Relaxed structures: I41/amd BaCu2O2(100) on R-3m Ba3V2O8(0001)

1 cell of BaCu2O2(100) on 2 of Ba3V2O8(0001), with [010] along [1-210]; the film is strained by +1.0% and −0.7% in the plane and +0.6% along its normal. The learned potential PET-MAD placed the film on the substrate, for up to three pairs of terminations. DFT then relaxed up to 6 Å on each side of the interface, with the rest of the substrate held and the rest of the film rigid, and the same atoms of each slab alone.

The interface (32 Ba, 28 Cu, 76 O and 12 V atoms), relaxed in r2SCAN+rVV10:
148
Lattice="5.7508 0 0 0 9.9606 0 0 0 53.76" pbc="T T F"
Ba 2.881 4.979 6.997
Ba 0.006 9.959 6.997
O 2.853 0.064 7.445
O 5.729 5.044 7.445
O 4.268 2.442 7.455
O 1.503 2.477 7.459
O 1.392 7.423 7.455
O 4.378 7.457 7.459
V 2.876 1.658 8.046
V 0.001 6.638 8.046
Ba 0.001 3.327 9.536
O 2.874 4.974 9.463
Ba 2.877 8.307 9.536
O 5.75 9.954 9.463
O 2.877 1.642 9.758
O 0.001 6.622 9.758
V 0 0 11.174
V 2.875 4.98 11.174
O 0 1.615 11.74
O 1.476 4.173 11.74
O 4.274 4.173 11.74
O 2.875 6.596 11.74
O 1.399 9.153 11.74
O 4.352 9.153 11.74
Ba 2.875 1.66 12.315
Ba 0 6.64 12.315
Ba 0 3.32 13.946
Ba 2.875 8.3 13.946
O 1.399 0.808 14.521
O 4.352 0.808 14.521
O 2.875 3.365 14.521
O 1.476 5.788 14.521
O 4.274 5.788 14.521
O 0 8.345 14.521
V 0 0 15.104
V 2.875 4.98 15.104
O 0 3.32 16.549
O 2.875 8.3 16.549
Ba 2.875 1.66 16.678
Ba 0 6.64 16.678
O 0 0 16.807
O 2.875 4.98 16.807
V 0 3.32 18.252
V 2.875 8.3 18.252
O 1.399 2.512 18.836
O 4.352 2.512 18.836
O 0 4.936 18.836
O 1.476 7.493 18.836
O 4.274 7.493 18.836
O 2.875 9.916 18.836
Ba 0 0 19.41
Ba 2.875 4.98 19.41
Ba 2.875 1.66 21.041
Ba 0 6.64 21.041
O 0 1.705 21.616
O 1.399 4.128 21.616
O 4.352 4.128 21.616
O 2.875 6.685 21.616
O 1.476 9.108 21.616
O 4.274 9.108 21.616
V 5.749 3.321 22.197
V 2.878 8.303 22.19
O 2.986 2.031 23.591
O 0.2 6.556 23.734
Ba 2.709 4.932 23.797
Ba 0.021 9.842 23.757
O 0.083 3.364 23.892
O 2.901 8.384 23.883
V 2.957 1.741 25.26
V 5.697 6.602 25.421
O 1.564 0.874 25.718
O 4.297 0.83 25.773
O 4.058 6.082 25.811
O 0.106 8.2 25.932
O 2.963 3.211 26.154
O 1.082 5.624 26.248
Ba 0.101 2.976 26.474
Ba 2.871 8.599 26.52
Cu 3.457 5.617 27.464
O 0.216 2.824 29.022
O 3.041 0.093 29.097
Ba 3.1 2.631 29.128
O 3.089 5.259 29.188
Ba 0.366 5.451 29.256
Cu 1.562 9.046 29.337
Cu 4.501 9.005 29.294
O 0.168 7.94 29.541
Cu 0.233 1.75 30.498
Cu 3.158 6.478 30.566
O 0.248 0.562 31.908
Ba 3.124 0.301 32.025
O 3.134 2.908 31.977
Cu 1.688 4.024 32.01
Cu 4.578 4.034 31.995
O 0.263 5.175 32.045
O 3.142 7.627 31.991
Ba 0.249 7.826 32.144
Cu 0.253 1.633 33.382
Cu 3.134 6.511 33.427
O 3.131 0.183 34.879
O 0.256 2.678 34.881
Ba 3.131 2.801 34.88
Ba 0.257 5.29 34.88
O 3.131 5.413 34.879
O 0.256 7.907 34.88
Cu 1.695 9.023 34.88
Cu 4.569 9.027 34.88
Cu 0.256 1.554 36.31
Cu 3.131 6.534 36.313
Ba 3.132 0.309 37.742
O 0.256 0.433 37.742
O 3.131 2.926 37.743
Cu 1.694 4.046 37.743
Cu 4.571 4.043 37.743
O 0.256 5.164 37.742
O 3.132 7.658 37.743
Ba 0.255 7.781 37.743
Cu 0.256 1.554 39.175
Cu 3.132 6.535 39.172
O 3.131 0.183 40.605
O 0.256 2.678 40.606
Ba 3.131 2.801 40.605
Ba 0.257 5.29 40.605
O 3.131 5.413 40.604
O 0.256 7.907 40.606
Cu 1.695 9.023 40.605
Cu 4.569 9.027 40.605
Cu 0.256 1.554 42.035
Cu 3.131 6.534 42.038
Ba 3.133 0.333 43.482
O 0.257 0.525 43.533
O 3.13 2.952 43.517
Cu 1.698 4.105 43.531
Cu 4.559 4.106 43.531
O 0.254 5.239 43.522
O 3.13 7.631 43.464
Ba 0.256 7.846 43.474
Cu 3.131 6.183 44.641
Cu 0.255 1.798 44.87
O 3.129 0.27 46.198
O 0.248 2.96 46.239
O 0.253 8.042 46.176
Cu 1.687 9.138 46.348
Cu 4.571 9.139 46.349
Ba 3.133 2.777 46.378
Ba 0.257 5.424 46.384
O 3.132 5.418 46.375
Cu 3.128 7.26 46.765

The strained slab of I41/amd BaCu2O2(100) alone (14 Ba, 28 Cu and 28 O atoms), relaxed in r2SCAN+rVV10:
70
Lattice="5.7508 0 0 0 9.9606 0 0 0 32" pbc="T T F"
Cu 3.125 7.275 7.032
Ba 3.155 2.81 7.401
O 3.128 5.442 7.37
Ba 0.26 5.456 7.383
Cu 1.688 9.154 7.377
Cu 4.553 9.157 7.378
O 3.119 0.282 7.487
O 0.18 2.996 7.482
O 0.244 8.083 7.532
Cu 0.242 1.798 8.824
Cu 3.133 6.182 9.132
O 0.275 0.536 10.166
O 3.134 2.965 10.218
Cu 1.704 4.114 10.199
Cu 4.565 4.115 10.199
O 0.26 5.246 10.209
Ba 3.133 0.333 10.269
O 3.135 7.654 10.291
Ba 0.257 7.862 10.288
Cu 0.263 1.598 11.645
Cu 3.134 6.578 11.74
O 3.133 0.175 13.117
O 0.258 2.67 13.118
Ba 3.132 2.793 13.118
Ba 0.259 5.282 13.117
O 3.133 5.405 13.117
O 0.258 7.899 13.118
Cu 1.697 9.015 13.118
Cu 4.571 9.018 13.118
Cu 0.258 1.546 14.547
Cu 3.133 6.526 14.55
Ba 3.134 0.301 15.98
O 0.258 0.425 15.979
O 3.133 2.918 15.981
Cu 1.696 4.038 15.98
Cu 4.572 4.035 15.98
O 0.258 5.156 15.98
O 3.134 7.65 15.981
Ba 0.257 7.773 15.98
Cu 0.258 1.546 17.413
Cu 3.134 6.527 17.41
O 3.133 0.175 18.842
O 0.258 2.67 18.843
Ba 3.132 2.793 18.843
Ba 0.259 5.282 18.843
O 3.133 5.405 18.842
O 0.258 7.899 18.843
Cu 1.697 9.015 18.843
Cu 4.571 9.018 18.843
Cu 0.258 1.546 20.273
Cu 3.133 6.526 20.276
Ba 3.135 0.325 21.719
O 3.132 7.623 21.701
Ba 0.258 7.838 21.711
O 0.259 0.517 21.771
O 3.132 2.944 21.755
Cu 1.7 4.097 21.769
Cu 4.561 4.098 21.768
O 0.256 5.231 21.76
Cu 3.133 6.175 22.879
Cu 0.257 1.79 23.108
O 3.131 0.262 24.436
O 0.254 8.034 24.414
O 0.25 2.952 24.477
Ba 3.135 2.769 24.616
Ba 0.259 5.416 24.621
O 3.134 5.41 24.613
Cu 1.688 9.13 24.586
Cu 4.573 9.131 24.587
Cu 3.13 7.252 25.002
